Relaxed structures: MgCl2 on GaSe

In the stack, the two sheets are strained by up to about 3% to share a cell.

The stack (Cl14Ga14Mg7Se14), relaxed in r2SCAN+rVV10:
49
Lattice="9.7528 0 0 -4.8764 8.4461 0 0 0 24.9851" pbc="T T F"
Se 4.181 0.806 6.97
Se 0.698 2.014 6.971
Se 6.967 3.219 6.97
Se 3.483 4.424 6.97
Se 0.001 5.631 6.966
Se -3.481 6.836 6.972
Se 2.784 8.044 6.971
Ga -0.001 0.001 8.158
Ga 6.27 1.21 8.164
Ga 2.788 2.412 8.163
Ga -0.697 3.623 8.161
Ga 5.571 4.825 8.163
Ga 2.089 6.031 8.161
Ga -1.389 7.24 8.161
Ga 9.75 0.002 10.586
Ga 6.27 1.21 10.595
Ga 2.787 2.413 10.593
Ga -0.7 3.625 10.591
Ga 5.572 4.823 10.592
Ga 2.089 6.028 10.591
Ga -1.385 7.243 10.59
Se 4.179 0.808 11.788
Se 0.69 2.014 11.778
Se 6.969 3.219 11.79
Se 3.485 4.423 11.787
Se 0.002 5.632 11.791
Se -3.478 6.841 11.767
Se 2.785 8.036 11.778
Cl 7.98 0.581 15.271
Cl 1.714 1.777 15.272
Cl 5.183 2.983 15.261
Cl -1.081 4.192 15.258
Cl 2.396 5.406 15.262
Cl 5.873 6.603 15.287
Cl -0.387 7.802 15.263
Mg 0.314 0.18 16.62
Mg 3.795 1.361 16.616
Mg 7.286 2.582 16.606
Mg 1.005 3.789 16.619
Mg 4.483 4.991 16.622
Mg -1.797 6.202 16.618
Mg 1.703 7.407 16.621
Cl 5.884 0.974 17.96
Cl -0.384 2.183 17.965
Cl 3.097 3.386 17.962
Cl 6.58 4.589 17.963
Cl 0.306 5.799 17.96
Cl 3.792 7.01 17.963
Cl -2.476 8.214 17.966
